Relaxed structures from a DFT study of these cases:
- HfCl4 adsorbed on a full inhibitor layer of benzenethiol (bound by PhSH → C6H5S* + ½ H2; 5.4 per nm²) on bare Cu(111)
- the reaction [C6H5S]* + HfCl4 → Cl* + [C6H5S]HfCl3 at a full inhibitor layer of benzenethiol (bound by PhSH → C6H5S* + ½ H2; 5.4 per nm²) on bare Cu(111)
- HfCl4 adsorbed on a full inhibitor layer of benzenethiol (bound by PhSH → C6H5S* + ½ H2; 5.4 per nm²), less one molecule per cell, on bare Cu(111)
- the reaction [C6H5S]* + HfCl4 → Cl* + [C6H5S]HfCl3 at a full inhibitor layer of benzenethiol (bound by PhSH → C6H5S* + ½ H2; 5.4 per nm²), less one molecule per cell, on bare Cu(111)

They can include metastable forms and reference structures, such as a clean host or a free molecule. Learned potentials proposed many of the starting structures, and made any amorphous part.

A slab (C42Cu108H35S7), relaxed in r2SCAN+rVV10 with the first 54 atoms held:
192
Lattice="13.0813 0 0 -6.5407 11.3288 0 0 0 27.5" pbc="T T F"
Cu 2.907 0 6
Cu 7.267 0 6
Cu 11.628 0 6
Cu 0.727 1.259 6
Cu 5.087 1.259 6
Cu 9.448 1.259 6
Cu -1.454 2.518 6
Cu 2.907 2.518 6
Cu 7.267 2.518 6
Cu 0.727 3.776 6
Cu 5.087 3.776 6
Cu 9.448 3.776 6
Cu -1.454 5.035 6
Cu 2.907 5.035 6
Cu 7.267 5.035 6
Cu -3.634 6.294 6
Cu 0.727 6.294 6
Cu 5.087 6.294 6
Cu -1.454 7.553 6
Cu 2.907 7.553 6
Cu 7.267 7.553 6
Cu -3.634 8.811 6
Cu 0.727 8.811 6
Cu 5.087 8.811 6
Cu -5.814 10.07 6
Cu -1.453 10.07 6
Cu 2.907 10.07 6
Cu 1.454 0 8.055
Cu 5.814 0 8.055
Cu 10.174 0 8.055
Cu -0.727 1.259 8.055
Cu 3.634 1.259 8.055
Cu 7.994 1.259 8.055
Cu 1.454 2.518 8.055
Cu 5.814 2.518 8.055
Cu 10.174 2.518 8.055
Cu -0.727 3.776 8.055
Cu 3.634 3.776 8.055
Cu 7.994 3.776 8.055
Cu -2.907 5.035 8.055
Cu 1.454 5.035 8.055
Cu 5.814 5.035 8.055
Cu -0.727 6.294 8.055
Cu 3.634 6.294 8.055
Cu 7.994 6.294 8.055
Cu -2.907 7.553 8.055
Cu 1.454 7.553 8.055
Cu 5.814 7.553 8.055
Cu -5.087 8.811 8.055
Cu -0.727 8.811 8.055
Cu 3.634 8.811 8.055
Cu -2.907 10.07 8.055
Cu 1.454 10.07 8.055
Cu 5.814 10.07 8.055
Cu 2.165 1.249 10.077
Cu 6.521 1.239 10.147
Cu 10.885 1.245 10.099
Cu -0.014 2.516 10.107
Cu 4.348 2.512 10.091
Cu 8.701 2.509 10.102
Cu 2.169 3.746 10.098
Cu 6.535 3.769 10.103
Cu 10.893 3.751 10.124
Cu 0.002 5.021 10.09
Cu 4.359 5.026 10.106
Cu 8.712 5.025 10.109
Cu -2.185 6.28 10.1
Cu 2.164 6.284 10.086
Cu 6.537 6.298 10.127
Cu -4.355 7.542 10.131
Cu 4.361 7.553 10.081
Cu -2.182 8.783 10.091
Cu 2.173 8.817 10.102
Cu 6.535 8.796 10.089
Cu -4.359 10.047 10.096
Cu 0.003 10.048 10.102
Cu -2.181 11.324 10.1
Cu 2.164 11.309 10.102
Cu 6.508 11.314 10.083
Cu -0.007 7.526 10.155
Cu 4.359 10.062 10.172
Cu 2.881 0.006 12.107
Cu 0.719 1.221 12.092
Cu 9.404 1.241 12.088
Cu 2.824 2.464 12.142
Cu 5.088 3.803 12.125
Cu -1.449 5.023 12.095
Cu 2.884 5.016 12.088
Cu 7.219 5.101 12.141
Cu 4.987 6.255 12.146
Cu 2.897 7.54 12.07
Cu 7.348 7.609 12.149
Cu -5.817 10.098 12.087
Cu -1.466 10.083 12.084
Cu 7.22 0.008 12.187
Cu 5.037 1.245 12.199
Cu -1.419 2.514 12.176
Cu 7.219 2.455 12.155
Cu 0.743 3.718 12.164
Cu 9.521 3.759 12.152
Cu 9.45 6.233 12.153
Cu 0.764 6.274 12.201
Cu -1.422 7.543 12.178
Cu 0.701 8.739 12.163
Cu 5.093 8.822 12.185
Cu -3.647 8.928 12.175
Cu 2.947 10.059 12.183
Cu 5.107 11.318 12.22
S 8.034 3.817 13.804
S 4.217 2.579 13.897
S 5.877 7.486 13.853
S -2.924 7.648 13.856
S 1.432 10.056 13.885
S 11.122 1.292 13.999
S 0.28 4.976 13.983
H 0.814 0.321 14.43
H 2.708 6.546 14.667
H -1.448 11.229 14.715
H 4.397 9.73 14.985
H 8.252 1.261 15.276
H 10.397 4.567 15.311
C 0.402 0.675 15.375
C 12.197 1.207 15.42
C 4.351 1.772 15.475
C 8.294 4.145 15.525
C 1.267 5.152 15.46
C 2.361 6.012 15.549
H -0.644 7.016 15.487
C 5.716 8.112 15.507
C 4.815 0.465 15.601
C -2.602 7.885 15.587
C 1.536 10.472 15.611
C 4.911 9.213 15.788
C 8.209 0.471 16.017
H 6.233 3.767 16.009
C 9.56 4.491 15.999
H -4.508 8.81 15.956
C -1.401 7.439 16.135
H 1.373 8.419 16.221
H 7.017 6.591 16.293
C 7.209 4.037 16.395
C -3.587 8.448 16.397
H 2.153 0.159 16.495
C 1.152 0.573 16.539
H 3.631 3.525 16.49
H -0.015 3.788 16.513
C 6.387 7.439 16.529
C 11.668 1.643 16.636
C 4 2.513 16.604
C 0.824 4.467 16.594
C 1.463 9.446 16.551
H 10.667 2.052 16.667
C 2.988 6.202 16.777
H 3.826 6.884 16.846
C -1.611 11.231 16.863
H -1.235 10.221 16.961
C 4.775 9.633 17.104
H 4.153 10.49 17.322
C 8.267 0.762 17.374
C 9.728 4.733 17.357
C -1.204 7.526 17.507
H 8.358 1.794 17.69
C 7.393 4.283 17.749
H -2.373 5.01 17.726
C 0.623 0.997 17.755
C -0.659 1.533 17.798
C 1.459 4.66 17.813
C 6.235 7.865 17.841
C -3.376 8.532 17.766
C 4.123 1.939 17.862
C 2.535 5.536 17.912
H -0.274 7.161 17.93
C 1.513 9.752 17.904
C 4.587 0.634 17.995
C 5.43 8.962 18.132
C 8.65 4.634 18.233
C -2.192 8.064 18.327
C 1.644 11.072 18.319
H 6.545 4.199 18.421
H -4.146 8.974 18.39
H 6.756 7.334 18.63
H 1.46 8.949 18.631
H 1.216 0.912 18.658
H 11.998 1.872 18.737
H 3.843 2.517 18.736
H 1.106 4.117 18.683
H 3.029 5.698 18.864
H 4.69 0.184 18.977
H 5.315 9.3 19.156
H 8.793 4.831 19.289
H -2.033 8.128 19.398
H 1.68 11.309 19.376

A slab (C42Cu108H35S7), relaxed in r2SCAN+rVV10 with the first 54 atoms held:
192
Lattice="13.0813 0 0 -6.5407 11.3288 0 0 0 27.5" pbc="T T F"
Cu 2.907 0 6
Cu 7.267 0 6
Cu 11.628 0 6
Cu 0.727 1.259 6
Cu 5.087 1.259 6
Cu 9.448 1.259 6
Cu -1.454 2.518 6
Cu 2.907 2.518 6
Cu 7.267 2.518 6
Cu 0.727 3.776 6
Cu 5.087 3.776 6
Cu 9.448 3.776 6
Cu -1.454 5.035 6
Cu 2.907 5.035 6
Cu 7.267 5.035 6
Cu -3.634 6.294 6
Cu 0.727 6.294 6
Cu 5.087 6.294 6
Cu -1.454 7.553 6
Cu 2.907 7.553 6
Cu 7.267 7.553 6
Cu -3.634 8.811 6
Cu 0.727 8.811 6
Cu 5.087 8.811 6
Cu -5.814 10.07 6
Cu -1.453 10.07 6
Cu 2.907 10.07 6
Cu 1.454 0 8.055
Cu 5.814 0 8.055
Cu 10.174 0 8.055
Cu -0.727 1.259 8.055
Cu 3.634 1.259 8.055
Cu 7.994 1.259 8.055
Cu 1.454 2.518 8.055
Cu 5.814 2.518 8.055
Cu 10.174 2.518 8.055
Cu -0.727 3.776 8.055
Cu 3.634 3.776 8.055
Cu 7.994 3.776 8.055
Cu -2.907 5.035 8.055
Cu 1.454 5.035 8.055
Cu 5.814 5.035 8.055
Cu -0.727 6.294 8.055
Cu 3.634 6.294 8.055
Cu 7.994 6.294 8.055
Cu -2.907 7.553 8.055
Cu 1.454 7.553 8.055
Cu 5.814 7.553 8.055
Cu -5.087 8.811 8.055
Cu -0.727 8.811 8.055
Cu 3.634 8.811 8.055
Cu -2.907 10.07 8.055
Cu 1.454 10.07 8.055
Cu 5.814 10.07 8.055
Cu 10.884 1.246 10.101
Cu 2.178 1.262 10.092
Cu 6.526 1.256 10.145
Cu 0 2.517 10.112
Cu 4.346 2.513 10.096
Cu 8.713 2.491 10.11
Cu 10.891 3.745 10.114
Cu 2.188 3.761 10.122
Cu 6.544 3.76 10.089
Cu 0.007 5.019 10.08
Cu 4.358 5.035 10.123
Cu 8.714 5.016 10.13
Cu -2.195 6.274 10.088
Cu 2.17 6.276 10.12
Cu 6.527 6.279 10.114
Cu -0.028 7.532 10.146
Cu 8.722 7.533 10.1
Cu 4.341 7.556 10.1
Cu -2.196 8.777 10.101
Cu 2.173 8.791 10.113
Cu 6.531 8.801 10.083
Cu -0.003 10.05 10.075
Cu -4.359 10.062 10.083
Cu 4.354 10.059 10.141
Cu -2.18 11.327 10.085
Cu 2.163 11.301 10.114
Cu 6.512 11.323 10.082
Cu 7.192 0 12.142
Cu 0.742 1.223 12.098
Cu 9.398 1.195 12.139
Cu 5.102 3.767 12.096
Cu -1.448 5.009 12.073
Cu 7.281 7.568 12.1
Cu 0.663 8.75 12.141
Cu -3.691 8.869 12.141
Cu -5.798 10.089 12.098
Cu -1.493 10.051 12.057
Cu -3.656 11.311 12.117
Cu 5.067 1.225 12.169
Cu -1.384 2.521 12.164
Cu 2.869 2.456 12.208
Cu 7.259 2.488 12.173
Cu 0.724 3.732 12.16
Cu 9.534 3.727 12.153
Cu 2.972 4.983 12.169
Cu 7.198 5.085 12.152
Cu 9.424 6.245 12.167
Cu 0.668 6.286 12.152
Cu 5.089 6.299 12.17
Cu -1.477 7.516 12.205
Cu 2.857 7.508 12.155
Cu 5.186 8.848 12.164
Cu 2.968 10.016 12.165
Cu 5.125 11.323 12.183
S 8.028 3.803 13.85
S 1.409 9.956 13.845
S 10.907 1.257 13.915
S 1.486 4.934 13.897
S 4.364 7.561 13.9
S 4.256 2.191 14.024
S -2.946 7.456 13.95
H -1.742 10.623 14.318
H -1.539 4.957 14.636
H 0.654 2.23 14.71
H 5.245 4.875 14.683
H 6.04 10.324 14.74
H 6.987 1.278 14.875
H 0.095 7.569 14.911
C -2.059 11.029 15.277
C 4.128 1.042 15.382
C 11.314 0.56 15.501
C 7.812 3.166 15.495
C 1.388 4.107 15.47
C -1.946 5.399 15.542
C -2.689 6.578 15.477
C 4.571 6.758 15.475
C 1.258 9.287 15.485
C 0.915 2.802 15.596
C 5.013 5.442 15.577
C 5.614 10.783 15.627
C 7.262 1.905 15.715
C 0.538 8.121 15.733
H -1.777 9.181 16.304
H 2.409 10.889 16.327
H 8.559 4.968 16.387
C -2.081 10.214 16.398
H 10.111 2.02 16.53
H 2.16 5.831 16.491
H 3.883 8.498 16.529
C 1.841 9.993 16.535
C 10.762 1.16 16.636
C 3.763 1.561 16.624
C 8.172 3.976 16.57
C 1.76 4.833 16.601
C -3.238 7.123 16.642
C 4.251 7.486 16.62
H -3.836 8.024 16.577
H 3.509 2.609 16.711
H -1.159 3.874 16.815
C -1.733 4.79 16.771
C 5.136 4.861 16.83
C 0.793 2.244 16.86
H 5.462 3.832 16.904
C 5.896 10.278 16.891
H 0.467 1.219 16.957
C 7.052 1.472 17.018
C 0.376 7.692 17.044
H 6.547 9.417 16.983
H 6.589 0.509 17.185
H -0.194 6.794 17.238
C -2.461 10.724 17.635
C 3.731 0.736 17.741
C 1.675 9.552 17.84
C 11.042 0.638 17.892
C 7.998 3.513 17.867
C 1.601 4.274 17.862
C -2.243 5.351 17.937
C -3.003 6.514 17.868
C 4.399 6.9 17.87
C 1.105 2.983 17.996
C 4.846 5.588 17.98
C 5.335 10.86 18.025
C 7.43 2.265 18.096
C 0.935 8.405 18.1
H -2.467 10.08 18.507
H 2.127 10.117 18.648
H 3.436 1.154 18.697
H 8.282 4.151 18.696
H 1.878 4.856 18.734
H 10.604 1.106 18.767
H -3.425 6.949 18.767
H 4.15 7.476 18.755
H -2.058 4.87 18.891
H 0.985 2.538 18.978
H 4.956 5.123 18.953
H 5.555 10.455 19.006
H 7.266 1.915 19.109
H 0.795 8.061 19.118

A slab (C42Cu108H35S7), relaxed in r2SCAN+rVV10 with the first 54 atoms held:
192
Lattice="13.0813 0 0 -6.5407 11.3288 0 0 0 27.5" pbc="T T F"
Cu 2.907 0 6
Cu 7.267 0 6
Cu 11.628 0 6
Cu 0.727 1.259 6
Cu 5.087 1.259 6
Cu 9.448 1.259 6
Cu -1.454 2.518 6
Cu 2.907 2.518 6
Cu 7.267 2.518 6
Cu 0.727 3.776 6
Cu 5.087 3.776 6
Cu 9.448 3.776 6
Cu -1.454 5.035 6
Cu 2.907 5.035 6
Cu 7.267 5.035 6
Cu -3.634 6.294 6
Cu 0.727 6.294 6
Cu 5.087 6.294 6
Cu -1.454 7.553 6
Cu 2.907 7.553 6
Cu 7.267 7.553 6
Cu -3.634 8.811 6
Cu 0.727 8.811 6
Cu 5.087 8.811 6
Cu -5.814 10.07 6
Cu -1.453 10.07 6
Cu 2.907 10.07 6
Cu 1.454 0 8.055
Cu 5.814 0 8.055
Cu 10.174 0 8.055
Cu -0.727 1.259 8.055
Cu 3.634 1.259 8.055
Cu 7.994 1.259 8.055
Cu 1.454 2.518 8.055
Cu 5.814 2.518 8.055
Cu 10.174 2.518 8.055
Cu -0.727 3.776 8.055
Cu 3.634 3.776 8.055
Cu 7.994 3.776 8.055
Cu -2.907 5.035 8.055
Cu 1.454 5.035 8.055
Cu 5.814 5.035 8.055
Cu -0.727 6.294 8.055
Cu 3.634 6.294 8.055
Cu 7.994 6.294 8.055
Cu -2.907 7.553 8.055
Cu 1.454 7.553 8.055
Cu 5.814 7.553 8.055
Cu -5.087 8.811 8.055
Cu -0.727 8.811 8.055
Cu 3.634 8.811 8.055
Cu -2.907 10.07 8.055
Cu 1.454 10.07 8.055
Cu 5.814 10.07 8.055
Cu 4.361 0.001 10.093
Cu 6.529 1.242 10.15
Cu 10.901 1.24 10.11
Cu 2.144 1.252 10.108
Cu -0.018 2.5 10.109
Cu 4.344 2.508 10.097
Cu 8.696 2.507 10.094
Cu 2.17 3.751 10.119
Cu 6.535 3.772 10.121
Cu 10.874 3.754 10.12
Cu 0.011 5.018 10.099
Cu 4.339 5.014 10.138
Cu 8.709 5.028 10.109
Cu -2.187 6.286 10.083
Cu 2.169 6.271 10.083
Cu 6.539 6.286 10.122
Cu -4.352 7.539 10.134
Cu -0.019 7.533 10.144
Cu 4.359 7.538 10.091
Cu -2.187 8.793 10.089
Cu 2.166 8.806 10.094
Cu 6.531 8.793 10.09
Cu -4.362 10.046 10.103
Cu 0.001 10.057 10.105
Cu 2.162 11.306 10.088
Cu 6.521 11.312 10.081
Cu 4.353 10.05 10.151
Cu 2.896 0.001 12.103
Cu 9.445 1.242 12.067
Cu 2.833 2.46 12.142
Cu 0.691 3.699 12.145
Cu 5.11 3.794 12.15
Cu -1.443 5.026 12.072
Cu 5.027 6.241 12.142
Cu 9.478 6.234 12.145
Cu 2.9 7.545 12.06
Cu 7.358 7.588 12.136
Cu 0.694 8.769 12.148
Cu -5.8 10.073 12.091
Cu -1.457 10.09 12.085
Cu 7.256 0.016 12.195
Cu 0.708 1.207 12.171
Cu 5.067 1.23 12.192
Cu 7.264 2.46 12.163
Cu 11.59 2.564 12.166
Cu 9.469 3.76 12.173
Cu 2.887 5.026 12.176
Cu 7.264 5.087 12.171
Cu 0.707 6.337 12.166
Cu -1.448 7.553 12.179
Cu 5.079 8.822 12.173
Cu -3.624 8.918 12.191
Cu 2.938 10.06 12.162
Cu 5.075 11.271 12.176
S 5.901 7.555 13.828
S 12.318 1.25 13.926
S 4.339 2.552 13.89
S 8.056 3.824 13.928
S 1.362 5.046 13.9
S -2.921 7.642 13.908
S 1.517 10.074 13.902
H 1.92 0.305 14.734
H -2.241 4.349 14.748
H 5.509 0.052 14.86
H 8.908 1.308 15.046
H 3.349 6.91 14.984
H -0.384 6.942 15.153
H 4.924 9.87 15.297
C 0.099 1.176 15.485
C 4.839 1.994 15.5
C 8.835 4.132 15.501
C 2.027 5.3 15.529
C -2.241 7.959 15.523
C 6.128 8.097 15.502
C 2.021 10.569 15.535
C 1.389 0.663 15.612
C 10.203 4.365 15.628
C 5.363 0.719 15.704
C 8.897 0.559 15.831
C 2.97 6.294 15.792
C -0.995 7.453 15.889
H 7.381 6.414 15.962
C 5.514 9.257 15.969
H -3.996 9.03 16.156
H 0.837 3.707 16.342
H 1.753 8.581 16.283
H 4.242 3.851 16.405
C 6.895 7.3 16.35
H 11.499 2.042 16.494
H 6.959 3.916 16.527
C -3.035 8.628 16.455
C 2.001 9.601 16.536
C -0.585 1.642 16.608
C 4.645 2.861 16.576
C 8.016 4.125 16.632
C 1.545 4.495 16.563
C 1.984 0.618 16.866
C -2.342 4.614 16.886
H 2.989 0.227 16.962
C 5.691 0.315 16.991
H -1.278 4.797 16.981
C 9.177 0.904 17.147
C 3.416 6.485 17.096
H -0.439 10.655 17.147
C -0.57 7.576 17.207
H 4.144 7.262 17.298
C 5.669 9.607 17.304
H 9.411 1.934 17.386
H 0.385 7.153 17.497
C 7.038 7.662 17.682
H 5.193 10.507 17.668
C -2.595 8.751 17.765
C 2.283 9.958 17.847
C 0.021 1.595 17.856
C 4.972 2.442 17.859
C 8.563 4.381 17.881
C 1.994 4.698 17.86
C 1.306 1.082 17.989
C 9.925 4.634 18.013
C 5.496 1.171 18.071
C 2.927 5.695 18.132
C -1.369 8.215 18.149
C 6.424 8.815 18.162
C 2.59 11.278 18.158
H 7.649 7.047 18.332
H -3.219 9.269 18.485
H 2.265 9.197 18.62
H -0.52 1.964 18.721
H 4.815 3.121 18.69
H 1.62 4.061 18.653
H 7.918 4.373 18.753
H 1.788 1.05 18.96
H -2.728 4.846 18.986
H 5.759 0.846 19.071
H 3.28 5.852 19.144
H 9.34 0.236 19.182
H -1.032 8.304 19.175
H 6.542 9.104 19.2

A slab (C42Cu108H35S7), relaxed in r2SCAN+rVV10 with the first 54 atoms held:
192
Lattice="13.0813 0 0 -6.5407 11.3288 0 0 0 27.5" pbc="T T F"
Cu 2.907 0 6
Cu 7.267 0 6
Cu 11.628 0 6
Cu 0.727 1.259 6
Cu 5.087 1.259 6
Cu 9.448 1.259 6
Cu -1.454 2.518 6
Cu 2.907 2.518 6
Cu 7.267 2.518 6
Cu 0.727 3.776 6
Cu 5.087 3.776 6
Cu 9.448 3.776 6
Cu -1.454 5.035 6
Cu 2.907 5.035 6
Cu 7.267 5.035 6
Cu -3.634 6.294 6
Cu 0.727 6.294 6
Cu 5.087 6.294 6
Cu -1.454 7.553 6
Cu 2.907 7.553 6
Cu 7.267 7.553 6
Cu -3.634 8.811 6
Cu 0.727 8.811 6
Cu 5.087 8.811 6
Cu -5.814 10.07 6
Cu -1.453 10.07 6
Cu 2.907 10.07 6
Cu 1.454 0 8.055
Cu 5.814 0 8.055
Cu 10.174 0 8.055
Cu -0.727 1.259 8.055
Cu 3.634 1.259 8.055
Cu 7.994 1.259 8.055
Cu 1.454 2.518 8.055
Cu 5.814 2.518 8.055
Cu 10.174 2.518 8.055
Cu -0.727 3.776 8.055
Cu 3.634 3.776 8.055
Cu 7.994 3.776 8.055
Cu -2.907 5.035 8.055
Cu 1.454 5.035 8.055
Cu 5.814 5.035 8.055
Cu -0.727 6.294 8.055
Cu 3.634 6.294 8.055
Cu 7.994 6.294 8.055
Cu -2.907 7.553 8.055
Cu 1.454 7.553 8.055
Cu 5.814 7.553 8.055
Cu -5.087 8.811 8.055
Cu -0.727 8.811 8.055
Cu 3.634 8.811 8.055
Cu -2.907 10.07 8.055
Cu 1.454 10.07 8.055
Cu 5.814 10.07 8.055
Cu 4.358 0.008 10.093
Cu 10.885 1.243 10.102
Cu 2.177 1.255 10.092
Cu 6.518 1.258 10.148
Cu -0.014 2.499 10.087
Cu 4.353 2.515 10.107
Cu 8.709 2.512 10.099
Cu 10.898 3.745 10.124
Cu 2.194 3.756 10.104
Cu 6.541 3.77 10.092
Cu -0.003 5.03 10.097
Cu 4.347 5.026 10.11
Cu 8.726 5.023 10.133
Cu -2.187 6.271 10.099
Cu 2.171 6.285 10.093
Cu 6.544 6.288 10.114
Cu -0.012 7.526 10.141
Cu 8.699 7.523 10.146
Cu 4.347 7.559 10.09
Cu -2.182 8.786 10.08
Cu 2.166 8.805 10.1
Cu 6.535 8.797 10.094
Cu -4.366 10.052 10.079
Cu -0.004 10.055 10.086
Cu 4.358 10.061 10.143
Cu 2.159 11.311 10.105
Cu 6.518 11.304 10.094
Cu 7.183 0.03 12.15
Cu 0.743 1.224 12.103
Cu 9.397 1.23 12.102
Cu 0.738 3.729 12.087
Cu 9.533 3.734 12.149
Cu 5.1 3.806 12.112
Cu -1.409 4.956 12.128
Cu 5.067 6.294 12.096
Cu 2.925 7.579 12.107
Cu -3.645 8.832 12.112
Cu 0.666 8.751 12.134
Cu -5.774 10.085 12.106
Cu -1.5 10.08 12.084
Cu -3.649 11.293 12.119
Cu 5.036 1.241 12.215
Cu -1.376 2.496 12.191
Cu 2.839 2.46 12.191
Cu 7.235 2.489 12.158
Cu 2.913 4.976 12.159
Cu 7.228 5.089 12.15
Cu 0.706 6.24 12.184
Cu -3.637 6.3 12.202
Cu -1.487 7.617 12.159
Cu 7.268 7.555 12.23
Cu 5.07 8.794 12.167
Cu 2.946 10.055 12.159
Cu 5.122 11.303 12.185
S 8.043 3.718 13.84
S 1.428 9.986 13.813
S 11.018 1.247 13.944
S 2.192 6.199 13.902
S -2.054 6.335 13.893
S 4.237 2.47 13.97
S 6.289 8.593 14.035
H 5.919 5.676 14.37
H 0.679 0.322 14.519
H 0.624 3.792 14.577
H -1.953 10.96 14.701
H -4.159 8.125 14.879
H 7.098 1.212 14.958
C 5.779 6.167 15.33
C 11.913 0.93 15.45
C 1.761 5.414 15.438
C 5.838 7.555 15.415
C 0.148 0.475 15.457
C 4.078 1.565 15.501
C 8.009 3.082 15.5
C 0.981 4.261 15.493
C -2.598 6.787 15.525
C 1.517 9.531 15.521
C 4.341 0.199 15.595
H -0.45 8.665 15.564
C -3.657 7.67 15.727
H 3.517 10.279 15.726
C 7.471 1.825 15.77
C 0.42 8.943 16.149
C 2.666 9.85 16.241
H 8.882 4.87 16.316
H 5.577 4.324 16.39
H -1.117 5.526 16.443
C 8.489 3.886 16.534
C 5.587 5.404 16.471
H 10.209 1.486 16.644
C 3.751 2.296 16.645
H 3.518 3.35 16.562
C 2.221 6.013 16.61
C -1.945 6.202 16.612
H 2.831 6.907 16.554
C 5.643 8.178 16.649
C 0.777 0.206 16.663
C 11.231 1.125 16.655
C 0.646 3.724 16.727
H 5.684 9.26 16.715
H -4.738 11.187 16.658
H 0.027 2.84 16.77
C -2.24 10.908 16.838
H -2.049 9.846 16.907
C -4.071 7.95 17.023
C 7.416 1.373 17.082
H -4.894 8.636 17.176
H 6.992 0.398 17.29
C 0.463 8.727 17.519
C 2.692 9.63 17.611
C 5.433 6.019 17.709
C 8.432 3.421 17.841
C 1.885 5.46 17.839
C 5.443 7.407 17.788
C 0.102 0.385 17.867
C 11.87 0.847 17.858
C 3.732 1.667 17.883
C 1.091 4.321 17.903
C -2.379 6.48 17.901
C 4.014 0.31 17.986
H -0.39 8.27 18.009
C 7.893 2.169 18.12
C -3.444 7.351 18.112
H 3.58 9.897 18.172
C 1.588 9.083 18.255
H 8.802 4.054 18.64
H 5.296 5.417 18.6
H 2.245 5.934 18.745
H -1.877 6.008 18.738
H 5.302 7.9 18.744
H 0.606 0.174 18.805
H 11.334 1.009 18.787
H 3.485 2.248 18.764
H 0.822 3.888 18.86
H -2.54 11.145 18.952
H 7.842 1.811 19.141
H -3.786 7.563 19.118
H 1.608 8.92 19.327
